Relaxed structures from a DFT study of Si on In's site at the In core of the 90° Shockley partial in InP (F-43m)

They can include metastable forms and reference structures, such as a clean host or a free molecule. Learned potentials proposed many of the starting structures, and made any amorphous part.

The defect in the dipole's cell (In287P288Si, charge +1), relaxed in r2SCAN:
576
Lattice="20.4103 -20.5032 0.021 22.9027 20.5032 -0.0398 0 0 16.707" pbc="T T T"
In 23.597 -16.646 0.022
In 18.696 -13.235 0.011
P 11.417 -10.664 0.027
In 21.088 -9.82 0.004
P 21.138 -7.261 0.003
P 28.304 -7.272 -0.001
In 8.946 -6.35 0.013
In 23.549 -6.402 0
In 30.704 -6.436 0.022
P 30.784 -3.869 0.009
P 37.695 -3.933 -0.001
P 8.841 -3.783 0.003
P 23.697 -3.841 -0.005
In 3.969 -2.973 0.013
In 18.934 -2.985 -0.005
P 3.578 -0.428 0.04
In 8.188 0.435 0.016
P 36.874 2.937 -0.006
P 7.919 2.992 -0.002
P 22.068 2.989 -0.013
In 17.364 3.897 -0.012
In 24.485 3.866 -0.015
P 17.433 6.44 0
P 24.597 6.423 -0.007
P 31.881 6.364 0.039
In 19.827 7.28 -0.008
In 27.017 7.27 -0.001
In 34.304 7.254 -0.004
P 12.647 9.786 -0.016
P 19.84 9.831 0.001
P 27.053 9.833 -0.006
In 15.042 10.622 0.03
In 22.236 10.695 -0.011
In 29.471 10.691 0.007
P 22.187 13.254 -0.016
P 29.441 13.258 -0.013
In 17.392 14.022 -0.005
In 24.591 14.109 -0.021
In 19.64 17.492 -0.031
In 31.864 3.784 0.113
P 15.007 13.17 0.087
In 14.55 0.583 0.182
In 33.187 -3.09 0.289
P 33.935 -0.617 0.905
In 12.043 0.597 1.401
P 36.008 -0.631 1.744
P 12.746 -3.71 1.918
In 12.67 -6.292 2.025
P 30.051 -0.498 2.006
In 25.386 0.446 1.989
In 40.861 0.448 2.036
P 11.413 3.03 1.998
In 13.777 3.937 2.042
In 9.063 7.28 2.029
P 22.865 20.062 2.039
P 17.622 -17.508 2.09
In 20.03 -16.647 2.098
P 19.912 -14.094 2.093
P 27.08 -14.059 2.072
In 15.028 -13.264 2.1
In 22.316 -13.236 2.095
P 15.036 -10.684 2.095
P 22.286 -10.682 2.088
P 29.449 -10.683 2.075
In 31.86 -9.902 2.087
In 10.211 -9.752 2.115
In 17.463 -9.823 2.096
In 24.689 -9.831 2.084
P 31.846 -7.365 2.092
P 17.519 -7.256 2.099
P 24.725 -7.275 2.083
P 10.226 -7.16 2.101
In 19.946 -6.404 2.092
In 27.122 -6.425 2.082
P 27.229 -3.866 2.074
P 5.221 -3.815 2.111
P 20.101 -3.843 2.095
In 36.517 -3.144 2.102
In 22.527 -2.971 2.08
In 29.624 -3.041 2.093
In 7.641 -2.916 2.147
In 15.278 -2.928 2.052
P 15.898 -0.441 2.11
P 22.944 -0.429 2.055
In 4.777 0.44 2.137
In 18.273 0.427 2.102
P 4.377 2.981 2.078
P 18.497 2.983 2.076
P 25.706 2.993 2.061
In 35.541 3.723 2.082
In 28.16 3.827 2.072
In 6.734 3.904 2.061
In 20.893 3.854 2.079
P 35.505 6.322 2.072
P 21.001 6.41 2.083
P 28.241 6.396 2.081
P 13.837 6.469 2.078
In 30.674 7.245 2.132
In 16.243 7.26 2.091
In 23.401 7.28 2.083
P 16.245 9.805 2.114
P 23.435 9.84 2.081
P 30.704 9.829 2.096
In 18.636 10.661 2.092
In 25.845 10.699 2.082
P 18.588 13.214 2.093
P 25.811 13.261 2.073
In 20.973 14.086 2.076
In 28.225 14.126 2.081
P 20.843 16.644 2.057
In 23.23 17.513 2.051
In 34.227 -6.543 2.222
P 7.228 -0.375 2.229
P 33.031 2.887 2.251
P 34.169 -4.005 2.41
In 32.352 0.417 2.652
P 12.294 -0.413 3.812
In 28.829 0.428 4.038
In 37.093 0.428 3.993
P 13.858 -7.177 4.147
In 11.639 -2.878 4.08
P 26.443 -0.44 4.129
P 39.58 -0.435 4.058
P 14.916 2.971 4.112
P 36.849 2.971 4.15
In 39.288 3.839 4.132
In 10.258 3.932 4.103
P 10.255 6.473 4.115
P 24.44 16.65 4.145
In 19.644 17.527 4.135
P 21.222 -17.519 4.185
In 23.616 -16.654 4.192
P 16.276 -14.104 4.181
P 23.504 -14.103 4.183
In 18.697 -13.246 4.181
In 25.897 -13.249 4.18
P 11.416 -10.668 4.196
P 18.679 -10.687 4.178
P 25.856 -10.701 4.177
In 28.252 -9.872 4.167
In 13.831 -9.762 4.171
In 21.092 -9.83 4.178
P 21.142 -7.272 4.175
P 28.25 -7.332 4.173
In 30.663 -6.594 4.186
In 16.311 -6.364 4.18
In 23.55 -6.412 4.172
In 9.026 -6.229 4.198
P 30.643 -4.071 4.165
P 23.69 -3.854 4.166
P 37.709 -3.904 4.204
P 16.43 -3.8 4.184
P 9.059 -3.62 4.207
In 3.939 -2.992 4.191
In 18.899 -2.965 4.175
In 26.094 -2.988 4.161
P 3.549 -0.446 4.185
P 19.358 -0.433 4.229
In 1.141 0.435 4.157
In 14.694 0.402 4.177
In 21.79 0.436 4.174
P 29.354 2.949 4.183
P 22.082 2.988 4.161
P 7.866 3.096 4.155
In 17.307 3.831 4.158
In 24.5 3.857 4.153
P 17.406 6.388 4.178
P 24.613 6.421 4.164
P 31.876 6.357 4.244
In 19.801 7.249 4.171
In 34.305 7.245 4.165
In 12.653 7.286 4.165
In 27.032 7.282 4.166
P 12.641 9.824 4.173
P 19.827 9.805 4.176
P 27.078 9.853 4.165
In 15.051 10.612 4.21
In 22.222 10.677 4.171
In 29.499 10.735 4.177
P 22.175 13.235 4.164
P 29.508 13.318 4.162
In 17.397 14.043 4.188
In 24.576 14.093 4.159
In 31.847 3.776 4.333
P 15.029 13.152 4.264
In 8.338 0.577 4.398
In 32.929 -3.126 4.489
P 32.253 -0.636 5.128
In 10.836 0.584 5.629
P 30.174 -0.633 5.949
P 36.124 -0.503 6.135
In 29.585 -3.128 6.239
In 40.83 0.434 6.153
In 25.354 0.46 6.246
P 11.427 3.03 6.165
In 20.887 3.84 6.246
In 13.818 3.857 6.214
In 28.125 3.858 6.245
P 13.834 6.412 6.235
In 9.066 7.277 6.212
P 25.804 13.246 6.245
In 20.975 14.095 6.25
In 28.217 14.108 6.242
P 20.84 16.655 6.228
In 23.228 17.525 6.232
P 22.868 20.077 6.207
P 17.598 -17.518 6.265
In 20.014 -16.66 6.271
P 19.902 -14.103 6.273
P 27.083 -14.071 6.281
In 15.069 -13.219 6.267
In 22.309 -13.248 6.273
P 15.051 -10.652 6.254
P 22.278 -10.692 6.27
P 29.45 -10.682 6.258
In 31.855 -9.878 6.286
In 10.213 -9.756 6.285
In 17.479 -9.812 6.262
In 24.681 -9.842 6.269
P 17.53 -7.253 6.253
P 24.711 -7.287 6.267
P 31.846 -7.339 6.298
P 10.226 -7.164 6.287
In 27.111 -6.454 6.265
In 19.955 -6.402 6.26
In 12.671 -6.296 6.26
P 27.193 -3.9 6.261
P 5.207 -3.84 6.269
P 20.107 -3.847 6.251
P 12.74 -3.711 6.26
In 36.509 -3.051 6.276
In 22.531 -2.978 6.255
In 7.615 -2.914 6.283
In 15.249 -2.913 6.294
P 22.947 -0.438 6.263
In 4.63 0.43 6.311
In 18.115 0.433 6.3
P 4.375 2.984 6.264
P 18.479 2.978 6.25
P 25.685 3.005 6.253
In 35.635 3.847 6.278
In 6.746 3.887 6.266
P 20.997 6.401 6.257
P 28.23 6.418 6.263
P 35.554 6.408 6.253
In 16.23 7.245 6.268
In 23.401 7.268 6.251
In 30.66 7.271 6.309
P 16.242 9.793 6.296
P 23.433 9.829 6.256
P 30.699 9.847 6.273
In 18.635 10.647 6.265
In 25.844 10.685 6.253
P 18.596 13.199 6.266
In 34.238 -6.532 6.367
P 6.999 -0.424 6.393
P 15.65 -0.376 6.398
P 33.216 2.942 6.432
P 34.193 -3.987 6.485
In 33.844 0.465 6.821
P 10.574 -0.448 8.008
In 29.127 0.436 8.192
In 37.359 0.404 8.168
In 28.277 -9.827 8.345
P 13.895 -7.228 8.323
In 16.337 -6.395 8.347
P 16.488 -3.841 8.338
P 23.697 -3.84 8.347
In 18.933 -2.984 8.347
In 26.103 -2.961 8.342
In 11.28 -2.914 8.259
P 39.745 -0.455 8.279
P 19.345 -0.448 8.347
P 26.641 -0.433 8.259
In 21.755 0.44 8.33
P 36.874 2.937 8.346
P 7.938 2.988 8.337
P 22.066 2.989 8.342
P 29.388 2.978 8.311
P 14.999 3.107 8.327
In 10.298 3.908 8.259
In 17.376 3.902 8.344
In 24.484 3.866 8.34
In 39.286 3.855 8.325
P 10.255 6.447 8.293
P 24.597 6.423 8.347
In 12.659 7.252 8.32
In 19.832 7.283 8.348
In 34.304 7.255 8.346
P 12.648 9.791 8.337
P 27.054 9.833 8.349
In 22.238 10.697 8.345
P 22.189 13.256 8.34
P 29.442 13.259 8.342
In 17.393 14.024 8.35
In 24.593 14.111 8.334
P 24.468 16.67 8.32
In 19.64 17.492 8.323
P 21.214 -17.521 8.363
In 23.604 -16.651 8.361
P 16.276 -14.089 8.361
P 23.509 -14.097 8.364
In 18.695 -13.234 8.36
In 25.903 -13.232 8.368
P 11.416 -10.663 8.375
P 18.673 -10.674 8.356
P 25.879 -10.679 8.361
In 13.843 -9.798 8.35
In 21.087 -9.819 8.355
P 21.138 -7.26 8.354
P 28.304 -7.273 8.355
In 23.549 -6.401 8.353
In 30.704 -6.437 8.376
In 8.948 -6.349 8.382
P 30.783 -3.87 8.363
P 37.695 -3.931 8.353
P 8.849 -3.784 8.398
In 3.976 -2.967 8.365
In 1.129 0.431 8.373
P 17.439 6.444 8.356
P 31.881 6.364 8.393
In 27.017 7.27 8.354
P 19.843 9.834 8.357
In 15.043 10.626 8.384
In 29.472 10.692 8.365
P 15.007 13.173 8.441
P 3.573 -0.426 8.456
In 8.227 0.434 8.461
In 14.561 0.594 8.534
In 31.863 3.784 8.466
In 33.186 -3.091 8.642
P 33.934 -0.618 9.255
In 12.063 0.598 9.764
P 36.007 -0.631 10.096
P 12.767 -3.724 10.275
In 25.385 0.446 10.343
P 11.423 3.031 10.342
P 17.617 -17.506 10.443
In 20.024 -16.642 10.448
P 19.906 -14.09 10.446
In 22.308 -13.232 10.443
P 15.035 -10.685 10.445
P 22.283 -10.679 10.441
P 29.446 -10.691 10.43
In 31.857 -9.909 10.441
In 17.462 -9.823 10.447
In 24.685 -9.827 10.442
P 31.844 -7.37 10.447
P 17.519 -7.257 10.449
P 24.723 -7.272 10.439
In 19.946 -6.403 10.444
In 27.121 -6.425 10.437
In 12.681 -6.303 10.383
P 27.229 -3.867 10.428
P 20.101 -3.843 10.446
In 22.526 -2.969 10.432
In 29.624 -3.042 10.446
In 15.293 -2.933 10.406
P 30.051 -0.499 10.359
P 22.943 -0.428 10.409
In 40.841 0.449 10.392
P 4.374 2.987 10.437
P 18.498 2.981 10.435
P 25.706 2.994 10.415
In 35.54 3.723 10.433
In 6.75 3.839 10.407
In 28.16 3.827 10.426
In 13.785 3.945 10.389
In 20.894 3.854 10.436
P 35.504 6.321 10.422
P 21.003 6.412 10.439
P 28.241 6.396 10.436
P 13.835 6.474 10.431
In 9.062 7.274 10.375
In 16.243 7.262 10.445
In 23.404 7.286 10.437
P 23.442 9.848 10.436
In 18.635 10.66 10.447
In 25.853 10.713 10.435
P 18.587 13.213 10.448
P 25.829 13.28 10.427
In 20.972 14.085 10.43
In 28.245 14.158 10.431
P 20.841 16.642 10.413
In 23.227 17.512 10.404
P 22.836 20.057 10.399
P 27.095 -14.113 10.45
In 15.026 -13.264 10.451
In 10.216 -9.763 10.47
P 10.237 -7.174 10.456
P 5.258 -3.768 10.468
In 36.514 -3.145 10.456
P 15.874 -0.439 10.485
In 18.257 0.424 10.467
In 4.801 0.458 10.538
In 30.674 7.244 10.487
P 16.243 9.806 10.468
P 30.705 9.828 10.452
In 34.225 -6.545 10.576
In 7.69 -2.877 10.556
P 33.031 2.885 10.604
P 34.166 -4.006 10.764
P 7.337 -0.277 10.814
In 32.353 0.416 11.004
P 12.234 -0.408 12.167
In 37.082 0.427 12.346
In 11.67 -2.894 12.433
P 39.564 -0.439 12.412
In 28.83 0.428 12.391
In 10.265 3.899 12.44
P 21.215 -17.513 12.536
In 23.603 -16.636 12.54
P 16.272 -14.103 12.534
P 23.496 -14.091 12.534
In 25.895 -13.256 12.528
In 18.691 -13.244 12.534
P 18.675 -10.685 12.531
P 25.855 -10.708 12.529
In 28.25 -9.875 12.521
In 13.835 -9.769 12.526
In 21.088 -9.828 12.53
P 21.14 -7.271 12.527
P 28.249 -7.335 12.527
P 13.866 -7.184 12.504
In 30.661 -6.597 12.54
In 16.317 -6.368 12.535
In 23.547 -6.406 12.524
P 30.642 -4.073 12.519
P 16.438 -3.805 12.539
P 23.689 -3.85 12.519
In 3.941 -2.985 12.541
In 18.905 -2.967 12.53
In 26.093 -2.987 12.514
P 3.517 -0.448 12.53
P 26.445 -0.44 12.481
In 1.112 0.442 12.503
In 14.652 0.409 12.548
In 21.79 0.437 12.527
P 7.877 2.916 12.537
P 29.354 2.949 12.537
P 14.907 2.971 12.465
P 22.083 2.988 12.517
P 36.845 2.971 12.503
In 17.304 3.828 12.515
In 39.282 3.841 12.485
In 24.501 3.86 12.507
P 10.229 6.438 12.466
P 17.401 6.386 12.532
P 24.614 6.423 12.518
In 19.799 7.248 12.526
In 34.307 7.239 12.518
In 12.635 7.26 12.52
In 27.033 7.287 12.52
P 12.63 9.802 12.527
P 19.828 9.804 12.53
P 27.08 9.858 12.519
In 22.224 10.678 12.524
In 29.5 10.74 12.53
P 22.179 13.237 12.517
P 29.512 13.328 12.515
In 17.39 14.036 12.542
In 24.58 14.096 12.512
P 24.444 16.652 12.497
In 19.637 17.524 12.488
P 11.42 -10.676 12.55
In 9.039 -6.26 12.553
P 37.703 -3.91 12.558
P 9.107 -3.648 12.564
P 19.358 -0.435 12.584
P 31.877 6.355 12.598
In 15.04 10.6 12.564
P 15.022 13.141 12.618
In 31.847 3.774 12.687
In 32.928 -3.128 12.843
Si 8.233 0.657 12.775
P 32.254 -0.637 13.482
In 10.717 0.581 13.915
P 30.174 -0.633 14.302
P 36.123 -0.504 14.492
P 7.059 -0.307 14.489
In 40.815 0.434 14.504
P 11.381 2.997 14.517
P 17.594 -17.517 14.617
In 20.008 -16.656 14.624
P 19.895 -14.101 14.626
P 27.089 -14.102 14.613
In 15.069 -13.221 14.624
In 22.3 -13.242 14.627
P 15.052 -10.655 14.611
P 22.274 -10.687 14.622
P 29.448 -10.691 14.609
In 31.852 -9.885 14.64
In 10.218 -9.768 14.64
In 17.479 -9.814 14.618
In 24.676 -9.835 14.614
P 17.532 -7.255 14.61
P 24.709 -7.281 14.616
P 10.237 -7.178 14.642
In 27.11 -6.453 14.618
In 19.956 -6.403 14.615
In 12.678 -6.303 14.615
P 27.192 -3.899 14.614
P 5.236 -3.794 14.619
P 20.109 -3.849 14.608
P 12.752 -3.716 14.617
In 29.585 -3.128 14.592
In 36.507 -3.052 14.63
In 22.532 -2.978 14.61
In 7.654 -2.88 14.576
P 22.951 -0.439 14.613
In 4.621 0.463 14.611
In 25.358 0.461 14.598
P 4.359 3.005 14.612
P 18.477 2.976 14.605
P 25.687 3.005 14.606
In 13.793 3.828 14.566
In 20.886 3.841 14.601
In 35.634 3.846 14.634
In 6.742 3.854 14.638
In 28.126 3.858 14.598
P 13.814 6.387 14.591
P 20.999 6.402 14.61
P 28.231 6.419 14.616
P 35.554 6.407 14.61
In 16.214 7.23 14.62
In 9.065 7.269 14.571
In 23.403 7.273 14.605
P 16.234 9.781 14.649
P 23.44 9.836 14.609
P 30.701 9.846 14.624
In 18.628 10.64 14.617
In 25.851 10.698 14.607
P 18.592 13.193 14.619
P 25.821 13.265 14.598
In 20.971 14.091 14.601
In 28.235 14.138 14.599
P 20.836 16.651 14.579
In 23.223 17.523 14.581
P 22.85 20.073 14.55
P 31.844 -7.345 14.651
In 34.236 -6.535 14.72
In 15.26 -2.917 14.65
P 15.642 -0.378 14.749
In 18.111 0.431 14.651
In 30.661 7.27 14.661
P 34.191 -3.991 14.839
P 33.216 2.94 14.786
In 33.843 0.463 15.178
P 10.541 -0.441 16.303
In 29.128 0.436 16.545
In 37.36 0.404 16.525
In 11.27 -2.91 16.595
P 39.748 -0.455 16.637
P 26.642 -0.433 16.613
In 10.281 3.9 16.625
P 21.211 -17.522 16.711
P 16.277 -14.09 16.717
P 23.506 -14.093 16.711
In 25.898 -13.222 16.693
P 18.674 -10.675 16.713
P 25.877 -10.671 16.697
In 13.843 -9.798 16.707
In 28.277 -9.827 16.697
P 13.896 -7.227 16.682
In 16.338 -6.396 16.703
P 16.488 -3.842 16.697
In 26.103 -2.961 16.695
P 19.354 -0.45 16.691
In 1.131 0.43 16.697
In 21.762 0.44 16.679
P 29.389 2.979 16.664
P 14.984 3.098 16.68
In 39.287 3.854 16.681
P 10.251 6.441 16.652
In 12.655 7.246 16.679
P 24.463 16.668 16.667
